Relaxed structures from a DFT study of Ta on B's site in Al7BN8 (Cm)

They can include metastable forms and reference structures, such as a clean host or a free molecule. Learned potentials proposed many of the starting structures, and made any amorphous part.

A periodic cell (Al42B5N48Ta, charge +2), relaxed in r2SCAN:
96
Lattice="9.7657 0 0.0055 4.8829 -9.1373 0.0027 -0.0177 0 -10.5579" pbc="T T T"
Al 5 -6.08 -10.548
N 12.901 -6.099 -10.54
Al 9.883 -3.059 -10.545
N 8.018 -3.041 -10.543
N 3.119 -0.001 -10.509
Al 5.005 0 -10.548
Al 7.356 -7.577 -9.757
Al 2.473 -1.563 -9.76
N 10.385 -7.584 -9.673
Al 12.253 -7.591 -9.688
Al 2.484 -4.628 -9.654
Al 7.367 -4.512 -9.651
N 5.502 -1.554 -9.676
Al 7.37 -1.549 -9.691
N 5.486 -7.635 -9.63
N 10.371 -4.594 -9.625
N 5.489 -4.545 -9.628
N 10.369 -1.504 -9.627
Al 4.85 -7.55 -7.892
N 8.009 -7.49 -7.937
Al 9.952 -7.54 -7.902
Al 4.945 -4.596 -7.862
Al 9.828 -4.543 -7.858
N 3.127 -1.65 -7.94
Al 5.07 -1.598 -7.905
Al 9.733 -1.588 -7.89
N 12.726 -7.503 -7.805
N 3.035 -4.758 -7.802
N 7.919 -4.383 -7.799
N 7.842 -1.636 -7.808
N 5.537 -6.11 -6.997
N 10.591 -6.057 -6.993
B 12.212 -6.086 -6.987
Al 7.367 -5.962 -6.972
Al 2.484 -3.177 -6.976
N 5.709 -3.081 -6.997
B 7.329 -3.053 -6.99
N 10.42 -3.027 -6.994
N 0.648 -0.001 -7.017
Ta 2.604 -0.001 -7.014
N 5.396 0 -6.991
Al 7.322 -0.001 -6.978
N 12.752 -6.096 -5.402
N 7.869 -3.044 -5.404
Al 4.879 -6.094 -5.271
N 8.007 -6.101 -5.256
N 3.125 -3.038 -5.259
Al 9.762 -3.045 -5.268
Al 9.892 -6.08 -5.242
Al 5.009 -3.059 -5.245
Al 0.032 -0.001 -5.188
Al 4.983 -0.001 -5.168
N 7.943 -0.001 -5.248
N 3.058 -0.001 -5.119
Al 2.499 -4.552 -4.362
N 5.502 -4.604 -4.362
Al 7.381 -4.588 -4.358
N 10.385 -4.534 -4.359
N 5.492 -7.598 -4.35
N 10.393 -7.607 -4.33
Al 12.263 -7.623 -4.34
N 5.511 -1.531 -4.333
Al 7.38 -1.516 -4.342
N 10.375 -1.54 -4.347
Al 7.364 -7.512 -4.246
Al 2.481 -1.627 -4.25
Al 4.954 -7.624 -2.557
Al 9.856 -7.59 -2.551
Al 4.965 -4.564 -2.583
Al 9.848 -4.575 -2.58
Al 4.972 -1.549 -2.554
Al 9.838 -1.515 -2.555
N 12.812 -7.744 -2.513
N 7.938 -7.468 -2.464
N 7.932 -4.692 -2.531
N 3.05 -4.449 -2.534
N 3.054 -1.673 -2.468
N 7.931 -1.397 -2.516
N 5.718 -6.089 -1.737
B 7.352 -6.064 -1.713
N 10.443 -6.076 -1.714
Al 12.279 -6.088 -1.706
B 2.469 -3.077 -1.717
N 5.56 -3.062 -1.716
Al 7.396 -3.052 -1.708
N 10.601 -3.049 -1.734
N 0.676 0 -1.713
Al 2.512 -0.002 -1.696
N 5.712 0 -1.741
B 7.348 -0.002 -1.727
N 7.876 -6.046 -0.147
N 2.993 -3.095 -0.15
N 7.881 -0.002 -0.133
Al 9.776 -6.072 -0.012
Al 4.893 -3.066 -0.015
Al 0.006 -0.001 -0.006

A periodic cell (Al42B5N48Ta, atomic moments summing to 1.4 μB), relaxed in r2SCAN:
96
Lattice="9.7657 0 0.0055 4.8829 -9.1373 0.0027 -0.0177 0 -10.5579" pbc="T T T"
Al 4.995 -6.078 -10.542
N 12.897 -6.092 -10.541
Al 9.878 -3.061 -10.538
N 8.014 -3.048 -10.544
N 3.113 -0.001 -10.503
Al 5.003 0 -10.539
Al 7.352 -7.563 -9.731
N 10.412 -7.588 -9.685
Al 12.271 -7.591 -9.675
Al 2.47 -1.576 -9.733
N 5.528 -1.55 -9.688
Al 7.386 -1.548 -9.679
N 5.475 -7.627 -9.637
Al 2.482 -4.622 -9.644
N 10.366 -4.599 -9.623
N 5.483 -4.539 -9.626
Al 7.365 -4.518 -9.641
N 10.359 -1.511 -9.633
N 8.049 -7.35 -8.021
N 3.167 -1.79 -8.024
Al 4.892 -7.599 -7.858
Al 9.914 -7.526 -7.916
Al 4.932 -4.591 -7.855
Al 9.815 -4.548 -7.852
Al 5.03 -1.611 -7.918
Al 9.774 -1.539 -7.855
N 12.735 -7.504 -7.805
N 3.026 -4.778 -7.795
N 7.91 -4.361 -7.792
N 7.849 -1.636 -7.808
N 5.532 -6.097 -6.998
N 10.604 -6.06 -6.994
B 12.216 -6.095 -6.996
Al 7.368 -5.974 -6.996
Al 2.484 -3.165 -6.999
N 5.72 -3.078 -6.997
B 7.333 -3.044 -6.999
N 10.414 -3.041 -6.995
N 0.601 0 -7.009
Ta 2.809 -0.002 -7.034
N 5.394 0.001 -6.998
Al 7.325 -0.001 -6.973
N 12.757 -6.095 -5.394
N 7.874 -3.044 -5.397
Al 4.881 -6.096 -5.277
N 7.997 -6.103 -5.257
Al 9.883 -6.093 -5.253
N 3.115 -3.037 -5.26
Al 5.001 -3.046 -5.256
Al 9.763 -3.042 -5.274
Al 0.069 0 -5.24
Al 4.927 -0.001 -5.16
N 7.949 -0.001 -5.238
N 3.065 -0.001 -4.961
Al 2.494 -4.552 -4.373
N 5.496 -4.596 -4.365
Al 7.377 -4.587 -4.37
N 10.379 -4.543 -4.362
N 5.472 -7.59 -4.336
N 10.405 -7.604 -4.329
Al 12.268 -7.628 -4.344
Al 7.351 -7.537 -4.25
Al 2.468 -1.602 -4.254
N 5.522 -1.534 -4.331
Al 7.385 -1.511 -4.347
N 10.355 -1.548 -4.334
Al 4.946 -7.624 -2.557
Al 9.845 -7.588 -2.561
Al 4.957 -4.565 -2.588
Al 9.84 -4.574 -2.585
Al 4.961 -1.551 -2.563
Al 9.831 -1.515 -2.554
N 12.805 -7.747 -2.504
N 7.927 -7.45 -2.454
N 7.925 -4.68 -2.539
N 3.043 -4.46 -2.542
N 3.042 -1.692 -2.457
N 7.924 -1.395 -2.507
N 5.707 -6.084 -1.735
B 7.354 -6.069 -1.71
N 10.435 -6.074 -1.714
Al 12.271 -6.091 -1.704
B 2.47 -3.073 -1.713
N 5.551 -3.064 -1.716
N 10.59 -3.053 -1.732
Al 7.387 -3.05 -1.706
N 0.676 0 -1.715
Al 2.514 -0.002 -1.693
N 5.701 0 -1.743
B 7.345 -0.002 -1.719
N 7.868 -6.038 -0.165
N 2.984 -3.103 -0.168
N 7.893 -0.002 -0.135
Al 9.769 -6.084 -0.005
Al 4.885 -3.054 -0.007
Al 0.017 -0.001 0.001

A periodic cell (Al42B5N48Ta, charge -2, atomic moments summing to 1.3 μB), relaxed in r2SCAN:
96
Lattice="9.7657 0 0.0055 4.8829 -9.1373 0.0027 -0.0177 0 -10.5579" pbc="T T T"
Al 4.893 -3.041 -10.554
Al 4.991 -6.085 -10.53
N 12.895 -6.147 -10.515
Al 9.874 -3.054 -10.526
N 8.011 -2.992 -10.516
N 3.142 -0.001 -10.508
Al 9.692 -0.001 -10.486
Al 7.375 -7.565 -9.726
N 10.443 -7.594 -9.687
Al 2.493 -1.576 -9.728
N 5.558 -1.543 -9.691
Al 12.342 -7.752 -9.589
N 5.515 -7.61 -9.646
Al 2.489 -4.652 -9.634
N 10.368 -4.601 -9.621
N 5.486 -4.539 -9.623
Al 7.372 -4.488 -9.63
N 10.398 -1.53 -9.642
Al 7.457 -1.387 -9.591
N 8.084 -7.377 -8.018
N 3.206 -1.765 -8.021
Al 4.816 -7.662 -7.891
Al 9.972 -7.515 -7.911
Al 5.092 -1.624 -7.913
Al 9.696 -1.477 -7.888
N 3.016 -4.711 -7.787
Al 4.918 -4.616 -7.849
Al 9.803 -4.524 -7.846
N 7.903 -4.429 -7.782
N 12.691 -7.302 -7.689
N 7.803 -1.838 -7.692
Al 7.418 -0.001 -7.174
N 5.516 -6.139 -7.008
Al 7.353 -6.022 -6.999
N 10.576 -6.008 -6.973
B 12.211 -6.021 -6.966
Al 2.47 -3.118 -7.003
N 5.694 -3.132 -6.975
B 7.328 -3.12 -6.965
N 10.398 -2.999 -7.005
N 0.654 0 -6.98
Ta 2.842 -0.002 -7.023
N 5.423 0 -7.024
N 12.752 -6.041 -5.357
N 7.869 -3.098 -5.361
Al 4.871 -6.102 -5.282
Al 9.861 -6.079 -5.253
Al 4.979 -3.061 -5.255
Al 9.754 -3.036 -5.28
N 7.942 -0.001 -5.318
N 7.974 -6.113 -5.243
N 3.092 -3.026 -5.246
Al 0.056 0 -5.246
Al 4.94 -0.001 -5.199
N 3.073 -0.002 -4.932
N 10.397 -7.598 -4.355
Al 12.263 -7.622 -4.414
N 5.514 -1.541 -4.357
Al 7.38 -1.517 -4.417
N 5.467 -7.593 -4.33
N 5.483 -4.605 -4.349
Al 7.363 -4.601 -4.341
Al 2.48 -4.539 -4.345
N 10.365 -4.534 -4.347
N 10.35 -1.544 -4.329
Al 7.34 -7.547 -4.241
Al 2.456 -1.593 -4.243
N 12.796 -7.726 -2.589
Al 4.934 -7.631 -2.551
Al 9.837 -7.588 -2.584
Al 4.951 -4.566 -2.573
Al 9.833 -4.572 -2.571
Al 4.954 -1.55 -2.585
N 7.916 -1.415 -2.591
N 7.919 -4.679 -2.511
N 3.037 -4.46 -2.515
N 3.036 -1.697 -2.451
Al 9.818 -1.506 -2.549
N 7.919 -7.444 -2.447
N 5.672 0 -1.797
B 7.346 -0.001 -1.817
N 5.702 -6.083 -1.727
B 7.359 -6.06 -1.693
N 10.435 -6.082 -1.719
Al 12.275 -6.127 -1.687
B 2.475 -3.082 -1.696
N 5.551 -3.056 -1.72
N 10.584 -3.054 -1.724
Al 7.391 -3.014 -1.689
N 0.664 0 -1.688
Al 2.504 -0.002 -1.676
N 7.856 -0.002 -0.37
N 7.886 -6.025 -0.157
N 3.003 -3.115 -0.16
Al 9.794 -6.097 0.005
Al 5.064 0 0.004

A periodic cell (Al42B5N48Ta, charge -4, atomic moments summing to 1.4 μB), relaxed in r2SCAN:
96
Lattice="9.7657 0 0.0055 4.8829 -9.1373 0.0027 -0.0177 0 -10.5579" pbc="T T T"
N 3.07 -0.001 -10.468
Al 4.957 -0.001 -10.538
Al 7.335 -7.568 -9.686
N 10.384 -7.586 -9.689
Al 12.251 -7.581 -9.71
Al 2.477 -4.604 -9.706
Al 7.36 -4.535 -9.703
Al 2.453 -1.572 -9.689
N 5.501 -1.552 -9.692
Al 7.367 -1.558 -9.714
N 5.462 -7.627 -9.622
N 5.478 -4.556 -9.647
N 10.361 -4.583 -9.645
N 10.344 -1.51 -9.621
N 8.017 -7.358 -7.97
N 3.136 -1.784 -7.975
Al 9.886 -7.534 -7.918
N 12.72 -7.52 -7.862
N 3.014 -4.761 -7.877
Al 4.919 -4.6 -7.872
Al 9.802 -4.539 -7.87
N 7.898 -4.38 -7.875
Al 5.003 -1.604 -7.921
N 7.836 -1.619 -7.867
Al 4.871 -7.583 -7.845
Al 9.754 -1.554 -7.845
B 12.218 -6.103 -7.079
B 7.337 -3.037 -7.083
N 5.52 -6.087 -6.97
N 10.574 -6.06 -7.046
Al 7.36 -5.939 -6.951
Al 2.477 -3.201 -6.956
N 5.692 -3.077 -7.049
N 10.404 -3.051 -6.97
N 0.576 0 -7.021
Ta 2.795 -0.003 -6.972
N 5.399 0 -6.989
Al 7.344 -0.002 -6.946
N 12.738 -6.111 -5.629
N 7.858 -3.028 -5.636
Al 9.929 -6.086 -5.258
Al 5.048 -3.052 -5.26
Al 4.828 -6.082 -5.188
N 8.033 -6.053 -5.228
N 3.152 -3.085 -5.233
Al 9.713 -3.057 -5.191
Al 0.063 -0.001 -5.234
N 7.947 -0.002 -5.187
Al 5.017 0 -5.122
N 3.145 0 -4.94
N 5.526 -7.618 -4.357
N 5.573 -4.568 -4.378
N 10.456 -4.57 -4.376
N 10.408 -1.523 -4.356
N 10.448 -7.589 -4.319
Al 12.355 -7.494 -4.257
Al 2.599 -4.709 -4.279
Al 7.481 -4.426 -4.273
Al 7.473 -1.65 -4.258
N 5.565 -1.549 -4.321
Al 7.391 -7.513 -4.229
Al 2.507 -1.626 -4.234
Al 4.853 -7.579 -2.593
Al 4.902 -4.638 -2.631
Al 9.786 -4.505 -2.626
Al 4.987 -1.565 -2.552
Al 9.739 -1.556 -2.59
Al 9.873 -7.576 -2.549
N 12.739 -7.871 -2.376
N 7.948 -7.509 -2.428
N 7.9 -4.9 -2.42
N 3.016 -4.241 -2.424
N 3.06 -1.632 -2.433
N 7.864 -1.268 -2.376
Al 12.335 -6.05 -1.893
Al 7.451 -3.091 -1.899
N 5.519 -9.136 -1.734
N 5.717 -6.134 -1.701
B 7.365 -6.141 -1.677
N 10.455 -6.032 -1.743
N 5.57 -3.108 -1.746
B 2.479 -3.001 -1.682
N 10.596 -3.006 -1.699
Al 2.477 -0.001 -1.688
N 5.646 -0.002 -1.706
B 7.341 -0.002 -1.661
N 7.885 -6.089 -0.113
N 3.001 -3.05 -0.118
N 7.879 0 -0.059
Al 4.982 -6.094 -0.001
Al 9.785 -6.073 -0.043
N 12.89 -6.083 -0.042
Al 4.902 -3.066 -0.046
N 8.005 -3.055 -0.046
Al 9.864 -3.045 0.002
Al 9.762 0.001 -0.007

A periodic cell (Al42B5N48Ta, charge -3, atomic moments summing to 1.8 μB), relaxed in r2SCAN:
96
Lattice="9.7657 0 0.0055 4.8829 -9.1373 0.0027 -0.0177 0 -10.5579" pbc="T T T"
N 7.963 -9.132 -10.472
Al 9.851 -3.044 -10.546
Al 4.968 -0.008 -10.539
Al 7.342 -7.557 -9.704
N 10.392 -7.59 -9.699
Al 12.259 -7.588 -9.724
Al 2.48 -4.612 -9.709
Al 7.362 -4.535 -9.668
Al 2.456 -1.567 -9.694
N 5.503 -1.558 -9.683
Al 7.366 -1.559 -9.68
N 5.469 -7.623 -9.628
N 5.482 -4.553 -9.636
N 10.362 -4.585 -9.645
N 10.346 -1.506 -9.62
N 8.03 -7.352 -7.991
N 3.147 -1.781 -7.98
Al 4.873 -7.589 -7.852
Al 9.898 -7.531 -7.927
N 12.725 -7.516 -7.871
N 3.021 -4.761 -7.878
Al 4.926 -4.603 -7.862
Al 9.813 -4.54 -7.869
Al 5.013 -1.607 -7.911
N 7.906 -4.371 -7.834
N 7.841 -1.63 -7.828
Al 9.758 -1.543 -7.845
B 12.221 -6.096 -7.078
N 5.466 -9.136 -7.012
Ta 7.675 -9.134 -6.976
N 10.278 -9.134 -6.989
Al 12.222 -9.123 -6.955
N 5.522 -6.096 -6.972
N 10.577 -6.058 -7.043
Al 7.359 -5.953 -6.965
Al 2.484 -3.199 -6.969
N 5.703 -3.079 -7.021
B 7.338 -3.039 -7.034
N 10.412 -3.043 -6.984
N 12.732 -6.104 -5.621
N 7.871 -3.03 -5.535
Al 9.926 -6.09 -5.261
Al 5.023 -3.055 -5.254
Al 4.942 -9.135 -5.233
N 12.827 -9.117 -5.2
Al 4.825 -6.09 -5.203
N 8.027 -6.08 -5.241
N 3.135 -3.082 -5.235
Al 9.752 -3.055 -5.228
Al 9.875 -9.134 -5.13
N 3.124 -0.007 -4.943
N 5.518 -7.617 -4.356
N 5.551 -4.574 -4.373
N 10.429 -4.561 -4.371
N 10.439 -7.592 -4.324
Al 12.347 -7.493 -4.262
Al 2.581 -4.699 -4.285
Al 7.439 -4.512 -4.319
Al 7.434 -1.564 -4.303
N 5.548 -1.547 -4.324
N 10.384 -1.532 -4.346
Al 7.382 -7.528 -4.231
Al 2.494 -1.626 -4.236
Al 4.855 -7.57 -2.593
Al 9.882 -7.589 -2.553
Al 4.881 -4.637 -2.623
Al 9.836 -4.534 -2.604
Al 4.964 -1.57 -2.554
Al 9.782 -1.52 -2.569
N 7.925 -4.813 -2.466
N 12.744 -7.914 -2.391
N 7.954 -7.476 -2.433
N 2.999 -4.239 -2.432
N 3.046 -1.626 -2.434
N 7.889 -1.355 -2.43
Al 12.347 -6.07 -1.899
Al 7.41 -3.093 -1.795
N 5.529 -9.116 -1.723
Al 7.369 -9.117 -1.685
N 5.733 -6.111 -1.71
B 7.371 -6.101 -1.694
N 10.467 -6.053 -1.738
N 5.553 -3.106 -1.737
B 2.475 -3.001 -1.685
N 10.576 -3.005 -1.705
N 5.659 -0.026 -1.714
B 7.345 -0.041 -1.684
N 7.89 -6.065 -0.134
N 12.901 -6.089 -0.053
N 2.991 -3.05 -0.124
N 7.877 -0.026 -0.078
Al 4.881 -9.134 -0.003
Al 4.994 -6.088 -0.002
Al 9.793 -6.076 -0.042
Al 4.891 -3.068 -0.032
N 8.006 -3.055 -0.007

A periodic cell (Al42B5N48Ta, charge -1, atomic moments summing to 0.7 μB), relaxed in r2SCAN:
96
Lattice="9.7657 0 0.0055 4.8829 -9.1373 0.0027 -0.0177 0 -10.5579" pbc="T T T"
Al 0 -0.002 -10.554
Al 4.993 -6.074 -10.54
N 12.892 -6.082 -10.539
N 8.01 -3.057 -10.541
Al 9.876 -3.065 -10.537
N 3.135 -0.001 -10.543
Al 5.009 0 -10.54
Al 7.342 -7.613 -9.69
N 10.428 -7.587 -9.691
Al 12.282 -7.588 -9.665
N 5.544 -1.55 -9.695
Al 7.398 -1.552 -9.668
Al 2.462 -1.529 -9.693
N 5.459 -7.622 -9.643
Al 2.48 -4.607 -9.64
N 10.362 -4.605 -9.625
N 5.48 -4.533 -9.628
Al 7.364 -4.533 -9.637
N 10.343 -1.517 -9.64
N 8.091 -7.271 -8.035
N 3.211 -1.869 -8.039
Al 4.91 -7.616 -7.853
Al 9.926 -7.527 -7.917
Al 4.938 -4.589 -7.853
Al 5.045 -1.611 -7.92
Al 9.793 -1.524 -7.851
N 12.753 -7.497 -7.798
N 3.033 -4.789 -7.793
Al 9.82 -4.55 -7.85
N 7.916 -4.352 -7.789
N 7.868 -1.642 -7.801
Ta 2.861 -0.002 -7.121
N 10.321 -9.136 -7.014
N 5.536 -6.098 -6.994
N 10.614 -6.059 -6.989
B 12.221 -6.1 -7.001
Al 7.373 -5.962 -6.99
Al 2.49 -3.178 -6.994
N 5.731 -3.079 -6.993
B 7.339 -3.039 -7.004
N 10.419 -3.041 -6.991
N 0.602 -0.001 -6.99
Al 7.34 -0.001 -6.972
N 12.754 -6.098 -5.385
N 7.872 -3.041 -5.389
Al 4.877 -6.095 -5.275
N 7.993 -6.094 -5.25
Al 9.878 -6.098 -5.255
N 3.111 -3.046 -5.254
Al 4.996 -3.041 -5.258
Al 9.76 -3.043 -5.272
Al 0.082 0 -5.235
Al 4.861 -0.002 -5.199
N 7.959 -0.001 -5.232
N 3.015 -0.001 -4.938
Al 2.491 -4.554 -4.368
N 5.493 -4.591 -4.362
Al 7.373 -4.585 -4.365
N 10.376 -4.547 -4.359
Al 7.375 -1.502 -4.351
N 5.463 -7.58 -4.332
N 10.391 -7.615 -4.34
Al 12.256 -7.638 -4.348
Al 7.343 -7.541 -4.256
Al 2.46 -1.599 -4.26
N 10.347 -1.558 -4.329
N 5.51 -1.524 -4.342
Al 4.943 -7.621 -2.558
Al 9.836 -7.593 -2.569
Al 4.952 -4.562 -2.586
Al 9.834 -4.575 -2.583
Al 4.953 -1.546 -2.571
Al 9.827 -1.518 -2.556
N 12.8 -7.743 -2.503
N 7.92 -7.437 -2.458
N 7.921 -4.678 -2.533
N 3.039 -4.463 -2.536
N 3.036 -1.702 -2.462
N 7.919 -1.397 -2.505
N 5.698 -6.081 -1.733
B 7.352 -6.078 -1.701
N 10.427 -6.079 -1.714
Al 12.265 -6.09 -1.7
B 2.47 -3.063 -1.704
N 5.545 -3.058 -1.716
N 10.581 -3.056 -1.73
Al 7.382 -3.05 -1.702
N 0.67 -0.001 -1.718
Al 2.513 -0.001 -1.713
N 5.703 0 -1.746
B 7.343 -0.001 -1.72
N 7.854 -6.06 -0.159
N 2.972 -3.081 -0.163
N 7.893 -0.002 -0.135
Al 9.757 -6.095 -0.001
Al 4.874 -3.044 -0.004

A periodic cell (Al42B5N48Ta, charge -1, atomic moments summing to 1.8 μB), relaxed in r2SCAN:
96
Lattice="9.7657 0 0.0055 4.8829 -9.1373 0.0027 -0.0177 0 -10.5579" pbc="T T T"
Al 0.003 -0.002 -10.557
Al 5.003 -6.077 -10.537
N 12.898 -6.08 -10.536
N 8.015 -3.059 -10.538
Al 9.886 -3.062 -10.534
Al 5.016 0 -10.549
Al 7.364 -7.653 -9.668
N 10.429 -7.592 -9.689
Al 12.282 -7.587 -9.668
Al 7.398 -1.552 -9.671
Al 2.483 -1.487 -9.671
N 5.545 -1.547 -9.691
N 5.463 -7.626 -9.641
Al 2.482 -4.601 -9.641
N 10.361 -4.607 -9.623
N 5.479 -4.531 -9.626
Al 7.365 -4.54 -9.638
N 10.348 -1.513 -9.638
N 8.097 -7.234 -8.021
N 3.214 -1.904 -8.022
Al 4.895 -7.605 -7.86
Al 9.917 -7.523 -7.919
Al 4.932 -4.587 -7.853
Al 5.034 -1.615 -7.922
Al 9.778 -1.535 -7.858
N 12.739 -7.504 -7.797
N 3.028 -4.802 -7.79
Al 9.815 -4.553 -7.849
N 7.912 -4.337 -7.786
N 7.855 -1.634 -7.8
Ta 2.743 -0.001 -7.161
N 5.533 -6.097 -6.994
N 10.613 -6.061 -6.986
B 12.218 -6.102 -7
Al 7.37 -5.943 -6.983
Al 2.487 -3.197 -6.985
N 5.729 -3.078 -6.989
B 7.336 -3.038 -7.003
N 10.416 -3.042 -6.991
N 0.563 -0.001 -6.995
N 5.391 0 -6.998
Al 7.321 -0.001 -6.973
N 12.759 -6.101 -5.382
N 7.876 -3.038 -5.385
Al 4.881 -6.097 -5.273
Al 9.882 -6.091 -5.252
N 3.116 -3.055 -5.25
Al 4.999 -3.048 -5.255
Al 9.764 -3.042 -5.27
N 7.998 -6.085 -5.248
Al 0.06 -0.001 -5.232
Al 4.897 -0.001 -5.174
N 7.941 -0.001 -5.231
N 3.053 -0.001 -4.983
Al 2.495 -4.557 -4.36
N 5.497 -4.595 -4.358
Al 7.378 -4.582 -4.357
N 10.38 -4.544 -4.355
N 5.472 -7.589 -4.339
N 10.397 -7.607 -4.332
Al 12.26 -7.631 -4.341
Al 7.357 -7.545 -4.275
Al 2.474 -1.595 -4.279
N 5.515 -1.532 -4.335
Al 7.378 -1.508 -4.343
N 10.356 -1.55 -4.336
Al 4.951 -7.621 -2.56
Al 9.835 -7.591 -2.563
Al 4.956 -4.562 -2.581
Al 9.838 -4.576 -2.578
Al 4.952 -1.547 -2.566
Al 9.835 -1.518 -2.557
N 12.808 -7.742 -2.503
N 7.92 -7.434 -2.476
N 7.926 -4.673 -2.53
N 3.045 -4.467 -2.533
N 3.036 -1.705 -2.48
N 7.927 -1.398 -2.505
N 5.716 0 -1.753
N 5.7 -6.083 -1.734
B 7.352 -6.083 -1.7
N 10.429 -6.08 -1.708
Al 12.267 -6.091 -1.694
B 2.469 -3.058 -1.703
N 5.546 -3.057 -1.71
N 10.584 -3.054 -1.732
Al 7.385 -3.049 -1.697
N 0.674 0 -1.721
Al 2.516 -0.001 -1.738
B 7.35 -0.002 -1.723
N 7.85 -6.07 -0.161
N 2.968 -3.07 -0.164
N 7.896 -0.002 -0.137
Al 9.75 -6.099 0.004
Al 4.867 -3.04 0.002
N 3.174 -0.001 -0.044

A periodic cell (Al42B5N48Ta, charge +1, atomic moments summing to 0.7 μB), relaxed in r2SCAN:
96
Lattice="9.7657 0 0.0055 4.8829 -9.1373 0.0027 -0.0177 0 -10.5579" pbc="T T T"
Al 4.996 -6.076 -10.546
N 12.897 -6.094 -10.539
Al 9.881 -3.061 -10.542
N 8.016 -3.045 -10.541
N 3.113 -0.001 -10.497
Al 5.003 0 -10.543
Al 7.352 -7.566 -9.74
N 10.398 -7.585 -9.68
Al 12.262 -7.591 -9.683
Al 2.471 -1.573 -9.736
N 5.515 -1.552 -9.682
Al 7.379 -1.549 -9.685
N 5.479 -7.627 -9.636
Al 2.482 -4.624 -9.647
N 10.367 -4.599 -9.624
N 5.484 -4.539 -9.627
Al 7.364 -4.516 -9.645
N 10.364 -1.51 -9.631
N 8.024 -7.409 -7.962
N 3.147 -1.73 -7.959
Al 4.869 -7.584 -7.875
Al 9.941 -7.524 -7.913
Al 4.934 -4.596 -7.858
Al 9.818 -4.542 -7.855
Al 5.056 -1.614 -7.915
Al 9.754 -1.552 -7.872
N 12.723 -7.507 -7.803
N 3.026 -4.77 -7.796
N 7.911 -4.37 -7.793
N 7.839 -1.634 -7.806
Ta 7.616 -9.128 -7.089
N 5.517 -9.135 -7.022
N 5.528 -6.104 -6.998
N 10.596 -6.054 -6.992
B 12.213 -6.09 -6.988
Al 7.36 -5.958 -6.974
Al 2.477 -3.179 -6.977
N 5.713 -3.083 -6.995
B 7.33 -3.05 -6.991
N 10.411 -3.032 -6.994
N 5.366 0 -6.991
Al 7.318 -0.002 -6.971
N 12.754 -6.095 -5.398
N 7.871 -3.046 -5.401
Al 4.88 -6.098 -5.272
N 8.002 -6.103 -5.253
N 3.12 -3.039 -5.255
Al 9.762 -3.042 -5.269
Al 9.888 -6.086 -5.244
Al 5.005 -3.053 -5.247
Al 0.069 0.001 -5.231
N 7.954 -0.002 -5.246
N 3.071 -0.006 -5.067
Al 4.951 -0.001 -5.149
Al 2.497 -4.551 -4.364
N 5.5 -4.601 -4.362
Al 7.38 -4.59 -4.36
N 10.382 -4.538 -4.36
N 5.484 -7.595 -4.344
N 10.406 -7.604 -4.327
Al 12.271 -7.629 -4.343
Al 7.362 -7.546 -4.261
Al 2.477 -1.598 -4.263
N 5.524 -1.535 -4.33
Al 7.389 -1.512 -4.345
N 10.365 -1.543 -4.342
Al 4.952 -7.626 -2.561
Al 9.848 -7.59 -2.556
Al 4.962 -4.564 -2.585
Al 9.844 -4.574 -2.583
Al 4.965 -1.549 -2.559
Al 9.836 -1.513 -2.558
N 12.809 -7.745 -2.507
N 7.93 -7.461 -2.462
N 7.929 -4.687 -2.532
N 3.047 -4.454 -2.535
N 3.047 -1.682 -2.465
N 7.928 -1.396 -2.509
N 5.712 -6.087 -1.737
B 7.352 -6.066 -1.714
N 10.438 -6.076 -1.715
Al 12.274 -6.09 -1.704
B 2.469 -3.075 -1.715
N 5.556 -3.062 -1.717
Al 7.392 -3.051 -1.706
N 10.595 -3.05 -1.733
N 0.678 0 -1.712
Al 2.515 -0.003 -1.694
N 5.707 0 -1.74
B 7.348 -0.002 -1.722
N 7.871 -6.043 -0.154
N 2.988 -3.097 -0.155
N 7.887 -0.002 -0.131
Al 9.771 -6.078 -0.011
Al 4.888 -3.06 -0.014
Al 0.013 -0.001 -0.001
